Relaxed surfaces of Ta10Ge6Si (P-31m)

Miller indices refer to the conventional cell with roughly a = 7.7 Å, c = 5.3 Å. A slab's termination, or an adsorbate's site, needn't be the most stable one. Unless it was free, the lattice is the bulk crystal's, which may come from another functional.

A (0001) slab (12 Ge, 2 Si and 20 Ta atoms), relaxed in r2SCAN:
34
Lattice="7.7448 0 0 -3.8724 6.7072 0 0 0 25.6058" pbc="T T F"
Ta 3.872 2.236 7.623
Ge -1.382 2.627 8.329
Ge 2.288 4.196 8.329
Ge -0.906 6.591 8.329
Ta 5.565 0.075 8.924
Ta 1.155 1.85 8.924
Ta 4.897 4.782 8.924
Ta 0 4.471 9.837
Si 0 0 10.096
Ta 3.872 2.236 10.15
Ge 1.539 2.72 11.396
Ge -2.286 4.015 11.396
Ge 0.748 6.68 11.396
Ta 1.918 0.013 11.694
Ta 6.775 1.654 11.694
Ta 2.925 5.04 11.694
Ta 0 4.471 12.721
Ta 3.872 2.236 12.885
Ta 0.947 1.667 13.912
Ta -2.902 5.053 13.912
Ta 1.955 6.694 13.912
Ge 3.125 0.027 14.21
Ge 6.159 2.693 14.21
Ge 2.334 3.987 14.21
Si 0 0 15.51
Ta 0 4.471 15.456
Ta 3.872 2.236 15.768
Ta -1.025 1.925 16.682
Ta 2.718 4.857 16.682
Ta -1.693 6.632 16.682
Ge 4.778 0.117 17.277
Ge 1.584 2.511 17.277
Ge 5.255 4.08 17.277
Ta 0 4.471 17.983

A (0001) slab (12 Ge, 2 Si and 20 Ta atoms), relaxed in r2SCAN with the first 17 atoms held:
34
Lattice="7.7448 0 0 -3.8724 6.7072 0 0 0 24.2875" pbc="T T F"
Ta 3.872 2.236 10.126
Ta 0 4.471 10.126
Ta 5.735 0 11.355
Ta 1.005 1.74 11.355
Ta -2.868 4.967 11.355
Ge 3.042 0 11.485
Ge -1.521 2.635 11.485
Ge 2.351 4.072 11.485
Si 0 0 12.803
Ta 3.872 2.236 12.803
Ta 0 4.471 12.803
Ge 4.702 0 14.121
Ge 1.521 2.635 14.121
Ge -2.351 4.072 14.121
Ta 2.01 0 14.25
Ta -1.005 1.74 14.25
Ta 2.868 4.967 14.25
Si 0 0 7.363
Ta 3.872 2.236 7.577
Ta 0 4.471 7.577
Ge 4.775 0 8.544
Ge 1.485 2.572 8.544
Ge -2.388 4.136 8.544
Ta 2.028 0 8.964
Ta -1.014 1.756 8.964
Ta 2.858 4.951 8.964
Ta 3.872 2.236 15.586
Ta 0 4.471 15.586
Ta 6.053 0 16.455
Ta 0.846 1.465 16.455
Ta -3.027 5.242 16.455
Ge 3.086 0 16.859
Ge -1.543 2.672 16.859
Ge 2.329 4.035 16.859

A (11-20) slab (18 Ge, 3 Si and 30 Ta atoms), relaxed in r2SCAN:
51
Lattice="5.3529 0 0 0 13.4144 0 0 0 26.664" pbc="T T F"
Ge 3.88 2.675 7.91
Ge 3.88 10.739 7.91
Ta 2.94 0 8.491
Ta 1.272 2.231 8.543
Ta 1.272 11.183 8.543
Ge 3.997 6.707 8.686
Si 0.203 0 8.947
Ta 5.292 4.463 9.541
Ta 5.292 8.951 9.541
Ta 2.639 4.468 9.573
Ta 2.639 8.947 9.573
Ge 1.296 6.707 9.821
Ta 4.082 1.63 10.477
Ta 4.082 11.784 10.477
Ge 1.37 2.643 11.052
Ge 1.37 10.771 11.052
Ta 1.421 0 11.268
Ta 3.739 6.707 11.426
Ge 4.044 4.065 11.839
Ge 4.044 9.349 11.839
Ta 1.47 5.025 12.29
Ta 1.47 8.389 12.29
Ge 4.063 0 12.604
Ta 2.676 2.215 13.332
Ta 0 2.256 13.332
Si 0 6.707 13.332
Ta 0 11.159 13.332
Ta 2.676 11.2 13.332
Ge 1.29 0 14.06
Ta 3.883 5.025 14.374
Ta 3.883 8.389 14.374
Ge 1.309 4.065 14.825
Ge 1.309 9.349 14.825
Ta 1.614 6.707 15.238
Ta 3.932 0 15.396
Ge 3.983 2.643 15.612
Ge 3.983 10.771 15.612
Ta 1.271 1.63 16.187
Ta 1.271 11.784 16.187
Ge 4.057 6.707 16.842
Ta 0.061 4.463 17.123
Ta 2.714 4.468 17.091
Ta 2.714 8.947 17.091
Ta 0.061 8.951 17.123
Si 5.15 0 17.717
Ge 1.356 6.707 17.978
Ta 4.081 2.231 18.121
Ta 4.081 11.183 18.121
Ta 2.413 0 18.173
Ge 1.473 2.675 18.754
Ge 1.473 10.739 18.754

A (10-11) slab (18 Ge, 3 Si and 30 Ta atoms), relaxed in r2SCAN:
51
Lattice="7.7448 0 0 3.8724 8.5814 0 0 0 27.2013" pbc="T T F"
Ta 10.668 8.227 7.83
Ge 5.412 7.322 7.878
Ta 3.972 5.072 8.136
Ge 2.983 2.522 8.327
Ta 5.683 2.265 8.557
Ge 9.214 6.115 8.579
Ta 7.783 8.474 8.704
Si 7.841 3.427 8.97
Ta 0.958 1.082 9.382
Ta 6.7 5.581 9.562
Ta 3.812 6.728 10.123
Ge 6.18 0.397 10.243
Ge 4.684 4.123 10.467
Ta 1.961 4.249 10.519
Ta 3.825 1.53 10.812
Ge 6.173 7.905 10.918
Ta 8.648 6.99 11.311
Ta 6.783 2.858 11.478
Ge 1.492 2.125 12.088
Ta 3.886 8.407 12.275
Ta 5.726 5.749 12.506
Ge 2.996 5.847 12.548
Ta 3.845 3.257 12.878
Ge 5.413 1.065 13.039
Ta 2.888 0.36 13.626
Ta 8.729 4.414 13.575
Si 7.745 6.678 13.601
Ge 6.204 3.71 14.163
Ta 7.772 1.518 14.324
Ge 4.749 7.509 14.654
Ta 9.763 7.607 14.695
Ta 3.859 4.95 14.926
Ge 2.381 2.65 15.113
Ta 4.834 1.917 15.723
Ta 6.841 6.366 15.89
Ge 9.316 5.451 16.283
Ta 7.792 3.245 16.389
Ta 1.911 0.526 16.683
Ge 6.933 0.652 16.734
Ge 5.438 4.378 16.958
Ta 3.933 6.628 17.078
Ta 8.789 7.775 17.639
Ta 2.914 3.693 17.819
Si 3.776 1.348 18.232
Ta 7.707 4.882 18.497
Ta 5.934 2.51 18.644
Ge 6.276 7.241 18.622
Ge 8.634 2.253 18.875
Ta 3.773 8.284 19.065
Ge 10.078 6.034 19.323
Ta 4.822 5.129 19.371

A (10-10) slab (12 Ge, 2 Si and 20 Ta atoms), relaxed in r2SCAN:
34
Lattice="5.3529 0 0 0 7.7448 0 0 0 26.8768" pbc="T T F"
Ge 1.264 2.307 7.369
Ge 4.089 5.438 7.369
Ta 0 0 7.979
Ta 2.676 0 7.954
Ta 3.822 2.81 8.296
Ta 1.531 4.935 8.296
Si 0 3.872 9.953
Ge 4.044 0.851 10.111
Ta 1.473 1.867 10.117
Ta 3.88 5.878 10.117
Ge 1.309 6.894 10.111
Ta 3.918 2.899 11.793
Ta 1.435 4.846 11.793
Ta 0 0 12.334
Ta 2.676 0 12.323
Ge 1.328 2.343 12.741
Ge 4.025 5.402 12.741
Ge 4.025 1.53 14.136
Ge 1.328 6.215 14.136
Ta 0 3.872 14.543
Ta 2.676 3.872 14.554
Ta 1.435 0.974 15.084
Ta 3.918 6.771 15.084
Ta 3.88 2.006 16.76
Ge 1.309 3.021 16.765
Ge 4.044 4.723 16.765
Ta 1.473 5.739 16.76
Si 0 0 16.923
Ta 1.531 1.063 18.581
Ta 3.822 6.682 18.581
Ta 0 3.872 18.897
Ta 2.676 3.872 18.923
Ge 4.089 1.565 19.508
Ge 1.264 6.18 19.508

A (2-1-12) slab (30 Ge, 5 Si and 50 Ta atoms), relaxed in r2SCAN:
85
Lattice="9.4147 0 0 0 13.4144 0 0 0 24.9976" pbc="T T F"
Ge 6.203 0 7.512
Si 3.29 0 7.582
Ge 5.537 4.12 7.715
Ge 5.537 9.294 7.715
Ge 0.22 4.079 7.83
Ge 0.22 9.335 7.83
Ta 1.475 1.703 7.976
Ta 1.475 11.711 7.976
Ta 7.577 2.327 8.103
Ta 7.577 11.088 8.103
Ge 8.913 0 8.156
Ta 2.876 4.39 8.175
Ta 0.874 6.707 8.242
Ta 2.876 9.024 8.175
Ta 5.468 6.707 8.396
Ta 4.615 1.767 8.847
Ta 4.615 11.647 8.847
Ta 7.571 4.935 9.487
Ge 3.124 6.707 9.53
Ta 7.571 8.479 9.487
Ta 2.388 0 10.242
Ta 6.992 0 10.181
Ta 9.244 2.218 10.199
Ge 2.537 2.699 10.177
Ge 2.537 10.715 10.177
Ta 9.244 11.197 10.199
Ta 4.539 4.525 10.302
Si 9.172 6.707 10.33
Ta 4.539 8.889 10.302
Ge 6.562 2.639 10.554
Ge 6.562 10.776 10.554
Ta 1.545 5.063 11.027
Ge 6.092 6.707 10.993
Ta 1.545 8.352 11.027
Ge 0.007 0 11.737
Ta 4.409 1.728 11.888
Ta 4.409 11.686 11.888
Ge 8.741 4.079 12.151
Ge 8.741 9.336 12.151
Ta 3.662 6.707 12.302
Si 6.087 0 12.499
Ta 1.38 2.275 12.499
Ta 6.087 4.45 12.499
Ta 6.087 8.964 12.499
Ta 1.38 11.14 12.499
Ta 8.512 6.707 12.696
Ge 3.433 4.079 12.846
Ge 3.433 9.336 12.846
Ta 7.765 1.728 13.11
Ta 7.765 11.686 13.11
Ge 2.752 0 13.261
Ta 1.214 5.063 13.971
Ge 6.082 6.707 14.005
Ta 1.214 8.352 13.971
Ge 5.612 2.639 14.443
Ge 5.612 10.776 14.443
Ta 7.635 4.525 14.695
Si 3.002 6.707 14.668
Ta 7.635 8.889 14.695
Ta 0.372 0 14.756
Ta 5.182 0 14.816
Ta 2.93 2.218 14.799
Ge 0.223 2.699 14.821
Ge 0.223 10.715 14.821
Ta 2.93 11.197 14.799
Ta 4.603 4.935 15.51
Ge 9.05 6.707 15.467
Ta 4.603 8.479 15.51
Ta 7.559 1.767 16.15
Ta 7.559 11.647 16.15
Ta 6.706 6.707 16.601
Ge 3.261 0 16.842
Ta 9.298 4.39 16.822
Ta 1.885 6.707 16.755
Ta 9.298 9.024 16.822
Ta 4.597 2.327 16.895
Ta 4.597 11.088 16.895
Ta 1.285 1.703 17.022
Ta 1.285 11.711 17.022
Ge 2.54 4.079 17.168
Ge 2.54 9.335 17.168
Ge 6.637 4.12 17.283
Ge 6.637 9.294 17.283
Si 8.884 0 17.416
Ge 5.971 0 17.486

A (21-30) slab (30 Ge, 5 Si and 50 Ta atoms), relaxed in r2SCAN with the first 35 atoms held:
85
Lattice="5.3529 0 0 0 20.4909 0 0 0 29.0238" pbc="T T F"
Si 0 1.464 11.977
Ge 4.035 15.211 12.429
Ta 3.905 8.402 12.539
Ge 4.035 11.082 12.52
Ta 3.905 3.363 12.635
Ta 0 17.564 12.822
Ta 2.676 17.564 12.822
Ge 1.318 4.338 12.973
Ta 1.448 10.301 13.196
Ta 3.905 20.435 13.292
Ge 4.035 5.907 13.516
Ta 0 13.173 13.667
Ta 2.676 13.173 13.667
Ta 1.448 6.883 13.854
Ta 1.448 1.843 13.95
Ge 1.318 19.655 13.969
Ge 1.318 15.525 14.059
Si 0 8.782 14.512
Ge 4.035 2.039 14.964
Ta 3.905 15.72 15.074
Ge 4.035 18.4 15.055
Ta 3.905 10.681 15.17
Ta 0 4.391 15.357
Ta 2.676 4.391 15.357
Ge 1.318 11.657 15.508
Ta 1.448 17.619 15.731
Ta 3.905 7.263 15.827
Ge 4.035 13.225 16.051
Ta 0 0 16.202
Ta 2.676 0 16.202
Ta 1.448 14.201 16.389
Ge 1.318 6.482 16.504
Ta 1.448 9.162 16.485
Ge 1.318 2.352 16.595
Si 0 16.1 17.047
Ge 3.856 17.174 7.409
Ta 1.262 16.763 8.125
Ge 3.889 11.711 8.407
Ta 2.941 14.518 8.467
Ta 5.294 19.167 8.735
Ta 2.606 19.209 8.757
Ge 1.244 1.014 8.937
Si 0.227 14.58 8.898
Ta 1.291 12.291 8.955
Ge 4.054 3.769 9.909
Ge 4.047 7.846 9.893
Ta 3.841 1.092 10.008
Ta 4.097 16.464 10.086
Ta 2.651 10.242 10.381
Ta 5.318 10.243 10.355
Ge 1.368 17.576 10.506
Ta 1.491 3.039 10.683
Ta 4.095 13.219 10.706
Ge 4.039 19.072 11.015
Ta 2.698 5.764 11.141
Ta 0 5.759 11.171
Ge 1.319 8.086 11.191
Ta 1.413 15.009 11.217
Ta 1.482 20.091 11.355
Ge 1.37 12.346 11.486
Ge 3.983 5.218 17.538
Ta 3.871 17.963 17.669
Ta 3.94 2.555 17.806
Ge 4.034 9.477 17.833
Ta 0 11.804 17.852
Ta 2.655 11.8 17.883
Ge 1.314 18.982 18.008
Ta 1.258 4.344 18.318
Ta 3.862 14.525 18.341
Ge 3.985 20.479 18.518
Ta 2.702 7.322 18.643
Ta 0.035 7.321 18.668
Ta 1.256 1.099 18.938
Ta 1.512 16.472 19.016
Ge 1.306 9.718 19.13
Ge 1.298 13.794 19.114
Si 5.126 2.983 20.126
Ta 4.061 5.272 20.069
Ge 4.109 16.549 20.087
Ta 2.747 18.846 20.267
Ta 0.059 18.887 20.289
Ta 2.412 3.046 20.557
Ge 1.464 5.853 20.617
Ta 4.091 0.801 20.899
Ge 1.497 0.39 21.615

A (11-22) slab (30 Ge, 5 Si and 50 Ta atoms), relaxed in r2SCAN:
85
Lattice="9.4147 0 0 0 13.4144 0 0 0 24.9322" pbc="T T F"
Ge 7.761 0 7.606
Si 9.265 6.707 7.555
Ge 7.207 4.158 7.679
Ge 7.207 9.256 7.679
Ta 3.131 1.592 7.938
Ta 3.131 11.822 7.938
Ta 9.099 2.324 8.119
Ge 1.819 4.012 8.058
Ta 4.525 4.352 8.124
Ta 4.525 9.062 8.124
Ge 1.819 9.403 8.058
Ta 9.099 11.091 8.119
Ge 1.044 0 8.219
Ta 6.924 6.707 8.304
Ta 6.005 1.886 8.565
Ta 2.111 6.707 8.604
Ta 6.005 11.528 8.565
Ge 4.617 6.707 9.527
Ta 9.226 5.004 9.632
Ta 9.226 8.41 9.632
Ta 3.653 0 10.16
Si 6.164 0 10.186
Ta 1.368 2.193 10.199
Ge 4.088 2.665 10.179
Ge 4.088 10.749 10.179
Ta 1.368 11.222 10.199
Ta 6.049 4.5 10.279
Ta 6.049 8.915 10.279
Ta 8.633 0 10.392
Ge 8.07 2.66 10.498
Ge 8.07 10.754 10.498
Ta 2.889 4.963 10.704
Ta 2.889 8.452 10.704
Ge 7.554 6.707 10.915
Ge 1.495 0 11.791
Ta 6.062 1.719 12.011
Ta 6.062 11.695 12.011
Ge 0.854 4.072 12.137
Ge 0.854 9.342 12.137
Ta 0.429 6.707 12.386
Ta 2.901 2.252 12.466
Ta 7.609 4.458 12.466
Si 2.901 6.707 12.466
Ta 5.374 6.707 12.546
Ta 7.609 8.956 12.466
Ta 2.901 11.163 12.466
Ge 4.949 4.072 12.795
Ge 4.949 9.342 12.795
Ta 9.155 1.719 12.922
Ta 9.155 11.695 12.922
Ge 4.308 0 13.142
Ge 7.664 6.707 14.017
Ta 2.914 4.963 14.228
Ta 2.914 8.452 14.228
Ge 7.147 2.66 14.434
Ge 7.147 10.754 14.434
Ta 6.584 0 14.54
Si 9.053 0 14.746
Ta 4.435 2.193 14.733
Ta 9.169 4.5 14.654
Ta 9.169 8.915 14.654
Ta 4.435 11.222 14.733
Ta 2.15 0 14.772
Ge 1.715 2.665 14.753
Ge 1.715 10.749 14.753
Ta 5.992 5.004 15.3
Ta 5.992 8.41 15.3
Ge 1.185 6.707 15.405
Ta 3.692 6.707 16.328
Ta 9.213 1.886 16.368
Ta 9.213 11.528 16.368
Ta 8.294 6.707 16.628
Ge 4.758 0 16.713
Ta 6.119 2.324 16.813
Ta 1.278 4.352 16.808
Ta 1.278 9.062 16.808
Ta 6.119 11.091 16.813
Ge 3.983 4.012 16.874
Ge 3.983 9.403 16.874
Ta 2.671 1.592 16.995
Ta 2.671 11.822 16.995
Ge 7.457 0 17.327
Ge 8.01 4.158 17.254
Ge 8.01 9.256 17.254
Si 5.953 6.707 17.378

A (10-12) slab (30 Ge, 5 Si and 50 Ta atoms), relaxed in r2SCAN:
85
Lattice="7.7448 0 0 0 14.443 0 0 0 27.5324" pbc="T T F"
Ge 2.909 1.531 7.657
Ta 5.684 1.475 7.994
Ta 4.018 3.965 8.1
Ta 0.072 11.347 8.059
Ge 6.177 13.369 8.139
Si 0.242 2.249 8.304
Ta 0.986 14.257 8.441
Ge 5.446 6.196 8.456
Ta 2.979 7.119 8.666
Ge 2.494 12.011 8.653
Ge 1.51 4.849 8.8
Ta 5.012 11.414 9.507
Ta 3.874 14.21 9.492
Ta 6.712 4.043 9.589
Ta 0.092 7 9.579
Ge 6.863 9.497 9.571
Ta 1.819 9.619 9.942
Ta 1.897 2.523 10.248
Ge 4.615 2.466 10.173
Ta 0.014 12.247 10.431
Ta 6.849 1.016 10.548
Ta 3.802 5.052 10.465
Ta 4.873 8.027 10.566
Ge 1.562 14.409 11.037
Ge 2.33 7.265 11.185
Si 3.86 10.184 11.29
Ge 6.199 5.908 11.527
Ge 5.468 13.225 11.473
Ta 0.963 5.011 11.722
Ta 7.707 8.102 12.029
Ta 3.865 0.853 12.106
Ta 2.913 12.321 12.106
Ge 0.779 10.648 12.42
Ta 5.729 3.431 12.461
Ge 3.015 3.491 12.577
Ta 5.817 10.797 12.723
Ta 1.004 1.785 13.043
Ta 3.876 6.038 12.974
Ta 0.035 13.254 12.989
Ta 2.861 9.161 13.325
Ge 5.383 8.231 13.412
Ge 6.247 1.013 13.467
Si 0 3.968 13.766
Ge 1.498 6.922 14.065
Ge 2.361 14.148 14.12
Ta 4.884 13.218 14.207
Ta 6.741 6.15 14.49
Ta 7.71 9.125 14.543
Ta 3.869 1.898 14.558
Ta 1.928 11.582 14.809
Ge 4.73 4.445 14.955
Ta 2.016 4.504 15.072
Ge 6.965 11.73 15.113
Ta 3.88 7.083 15.426
Ta 4.832 10.058 15.427
Ta 0.038 14.276 15.504
Ta 6.782 2.925 15.811
Ge 1.546 2.027 16.005
Ge 2.277 9.154 16.059
Si 3.885 12.194 16.243
Ge 5.415 0.671 16.348
Ge 6.183 7.97 16.495
Ta 0.896 6.92 16.984
Ta 2.872 14.351 16.966
Ta 3.943 2.883 17.067
Ta 7.731 10.131 17.101
Ta 5.847 5.413 17.284
Ge 3.13 5.469 17.359
Ta 5.926 12.759 17.59
Ta 1.033 3.893 17.943
Ta 7.653 0.936 17.953
Ta 3.871 8.169 18.041
Ta 2.733 10.964 18.025
Ge 0.882 12.881 17.961
Ge 6.235 3.087 18.733
Ta 4.765 0.816 18.866
Ge 5.251 10.367 18.879
Ge 2.299 1.74 19.076
Ta 6.758 8.122 19.091
Si 7.503 5.687 19.228
Ta 3.726 3.97 19.433
Ge 1.568 9.01 19.393
Ta 2.061 6.46 19.538
Ta 7.672 11.032 19.473
Ge 4.836 6.405 19.876

A (2-1-11) slab (24 Ge, 4 Si and 40 Ta atoms), relaxed in r2SCAN with the first 25 atoms held:
68
Lattice="9.4147 0 0 -0.1421 9.4136 0 0 0 27.137" pbc="T T F"
Ta 6.084 6.176 11.619
Ta 9.134 6.793 12.245
Ta 6.654 9.236 12.245
Ta 9.269 2.332 12.314
Ta 6.087 2.994 12.28
Ta 2.901 6.132 12.28
Ta 2.192 9.303 12.314
Si 9.131 9.269 12.28
Ta 2.905 2.949 12.941
Ge 4.655 0.971 13.412
Ge 0.9 4.669 13.412
Ge 4.902 4.977 13.725
Ta 7.609 4.539 13.849
Ta 4.423 7.676 13.849
Ge 7.13 7.238 13.972
Ge 7.519 1.831 14.285
Ge 1.717 7.546 14.285
Ta 9.127 9.266 14.756
Ta 2.905 0.469 15.383
Ta 0.425 2.912 15.383
Si 2.901 2.946 15.417
Ta 9.131 6.083 15.417
Ta 5.945 9.221 15.417
Ta 5.378 2.979 15.452
Ta 2.898 5.422 15.452
Ge 1.16 1.177 7.54
Ge 7.839 7.959 7.543
Ta 7.847 1.119 7.76
Ta 1.001 7.863 7.76
Ge 5.149 1.523 8.009
Ge 1.446 5.171 8.009
Ta 3.082 3.129 8.608
Si 6.166 6.26 8.736
Ta 9.295 3.063 9.102
Ta 2.923 9.34 9.102
Ta 6.116 3.788 9.244
Ta 3.695 6.173 9.244
Ta 8.633 6.149 9.336
Ta 6.018 8.725 9.336
Ta 9.153 9.293 9.756
Ge 7.308 1.627 10.315
Ge 1.516 7.332 10.315
Ge 1.825 1.852 10.563
Ta 4.527 1.485 10.717
Ta 1.416 4.549 10.717
Ge 4.113 4.175 10.887
Ge 8.098 4.438 11.171
Ge 4.316 8.164 11.171
Ta 5.929 6.019 16.351
Ge 7.753 4.076 16.547
Ge 3.959 7.814 16.547
Ge 7.962 8.083 16.737
Ta 7.646 1.36 16.957
Ta 1.245 7.666 16.957
Ge 0.975 0.99 17.222
Ge 4.951 1.261 17.813
Ta 2.935 2.98 17.802
Ge 1.186 4.97 17.813
Ta 5.91 3.676 18.299
Ta 3.586 5.964 18.299
Ta 8.297 6.118 18.36
Ta 5.992 8.389 18.36
Ta 9.119 2.891 18.528
Ta 2.753 9.162 18.528
Ta 8.875 9.01 19.042
Si 5.921 6.011 19.22
Ge 7.131 1.411 19.65
Ge 1.303 7.152 19.65
